Relaxed structures: Fd-3m Si(100) on Fd-3m C(100)

2 cells of Si(100) on 5 of C(100), with [010] along [01-3]; the film is strained by +3.6% and +3.6% in the plane and −3.1% along its normal. The learned potential PET-MAD placed the film on the substrate, for up to three pairs of terminations. DFT then relaxed up to 6 Å on each side of the interface, with the rest of the substrate held and the rest of the film rigid, and the same atoms of each slab alone.

The interface (C80H14Si34), relaxed in r2SCAN+rVV10:
128
Lattice="2.5165 5.0329 0 -5.0329 2.5165 0 0 0 51.2" pbc="T T F"
H -0.246 1.26 6.719
H -2.762 3.776 6.719
H -0.246 3.776 6.719
H -2.762 6.292 6.719
H -0.246 6.293 6.719
H -1.362 1.256 7.484
H -3.878 3.772 7.484
H -1.362 3.772 7.484
H 1.154 3.772 7.484
H -1.362 6.288 7.484
C -2.368 1.259 7.736
C 0.148 1.259 7.736
C -2.368 3.776 7.736
C 0.148 3.776 7.736
C -2.368 6.292 7.736
C -2.522 2.517 8.571
C -0.005 2.517 8.571
C -2.522 5.034 8.571
C -0.005 5.033 8.571
C 2.511 5.034 8.571
C -3.776 2.517 9.47
C -1.26 2.517 9.47
C 1.256 2.517 9.47
C -1.26 5.033 9.47
C 1.256 5.033 9.47
C -1.258 1.258 10.354
C -3.774 3.774 10.354
C -1.258 3.775 10.354
C 1.259 3.775 10.354
C -1.258 6.291 10.354
C -2.517 1.258 11.242
C 0 1.258 11.242
C -2.517 3.774 11.242
C 0 3.774 11.242
C -2.517 6.291 11.242
C 0 0 12.127
C -2.517 2.517 12.127
C 0 2.517 12.127
C -2.517 5.033 12.127
C 0 5.033 12.127
C -3.775 2.517 13.017
C -1.258 2.517 13.017
C 1.258 2.517 13.017
C -1.258 5.033 13.017
C 1.258 5.033 13.017
C -1.258 1.258 13.907
C -3.775 3.775 13.907
C -1.258 3.775 13.907
C 1.258 3.775 13.907
C -1.258 6.291 13.907
C -2.516 1.258 14.797
C 0 1.258 14.797
C -2.517 3.775 14.797
C 0 3.775 14.797
C -2.517 6.291 14.797
C 0 0 15.686
C -2.517 2.517 15.686
C 0 2.517 15.686
C -2.517 5.033 15.686
C 0 5.033 15.686
C -3.775 2.517 16.576
C -1.258 2.517 16.576
C 1.258 2.517 16.576
C -1.258 5.033 16.576
C 1.258 5.033 16.576
C -1.256 1.258 17.473
C -3.781 3.775 17.457
C -1.259 3.767 17.47
C 1.254 3.784 17.468
C -1.254 6.291 17.458
C -2.527 3.752 18.325
C -2.513 6.315 18.324
C 0.001 1.284 18.372
C 0 3.777 18.394
C 0.006 6.259 18.366
C -2.529 5.039 19.133
C 0.01 0.059 19.24
C -2.53 2.45 19.228
C 0.007 2.543 19.316
C -0.004 5.008 19.315
C -3.771 2.502 20.125
C -1.364 5.017 20.102
C -3.676 5.059 20.12
C -1.302 2.506 20.214
C 1.323 5.051 20.21
C -3.357 3.787 20.939
C -1.757 3.779 20.879
C -1.646 6.262 20.949
C 1.693 3.78 21.011
C -1.25 1.266 21.152
Si 0.365 1.449 22.316
Si -0.342 5.989 22.294
Si 0.567 3.769 22.704
Si -3.778 2.425 23.863
Si 1.76 4.203 24.829
Si -1.862 3.119 24.928
Si -1.381 1.121 26.15
Si -2.639 4.903 26.233
Si 0.506 1.751 27.525
Si -0.753 5.525 27.525
Si -3.898 2.38 28.84
Si -0.123 3.638 28.84
Si -2.011 3.009 30.156
Si 1.764 4.267 30.156
Si -1.382 1.122 31.471
Si -2.64 4.896 31.471
Si 0.506 1.751 32.787
Si -0.753 5.525 32.787
Si -3.898 2.38 34.102
Si -0.123 3.638 34.102
Si -2.011 3.009 35.417
Si 1.764 4.267 35.417
Si -1.382 1.122 36.733
Si -2.64 4.896 36.733
Si 0.506 1.751 38.048
Si -0.753 5.525 38.048
Si -3.899 2.378 39.359
Si -0.124 3.636 39.359
Si -2.017 3.029 40.676
Si 1.758 4.287 40.676
Si -1.387 1.147 41.995
Si -2.645 4.921 41.995
Si 0.596 1.489 43.251
Si -0.662 5.264 43.251
H -3.972 2.624 43.531
H -0.198 3.882 43.531
H 0.393 2.093 44.592
H -0.865 5.868 44.592

The strained slab of Fd-3m Si(100) alone (H4Si34), relaxed in r2SCAN+rVV10:
38
Lattice="2.5165 5.0329 0 -5.0329 2.5165 0 0 0 35.84" pbc="T T F"
Si -0.241 1.438 6.877
Si 0.136 5.757 6.917
Si -3.838 2.34 7.838
Si -0.062 3.59 7.838
Si -1.977 3.05 9.207
Si 1.855 4.137 9.206
Si -1.32 1.076 10.479
Si -2.578 4.851 10.602
Si 0.568 1.705 11.867
Si -0.69 5.479 11.867
Si -3.836 2.334 13.183
Si -0.061 3.592 13.183
Si -1.949 2.963 14.498
Si 1.826 4.221 14.498
Si -1.319 1.076 15.814
Si -2.578 4.85 15.814
Si 0.568 1.705 17.129
Si -0.69 5.479 17.129
Si -3.836 2.334 18.444
Si -0.061 3.592 18.444
Si -1.949 2.963 19.76
Si 1.826 4.221 19.76
Si -1.319 1.076 21.075
Si -2.578 4.85 21.075
Si 0.568 1.705 22.391
Si -0.69 5.479 22.391
Si -3.836 2.332 23.702
Si -0.061 3.59 23.702
Si -1.955 2.983 25.019
Si 1.82 4.242 25.019
Si -1.324 1.101 26.337
Si -2.582 4.875 26.337
Si 0.659 1.444 27.593
Si -0.6 5.218 27.593
H -3.91 2.578 27.873
H -0.135 3.836 27.873
H 0.455 2.047 28.934
H -0.803 5.822 28.934
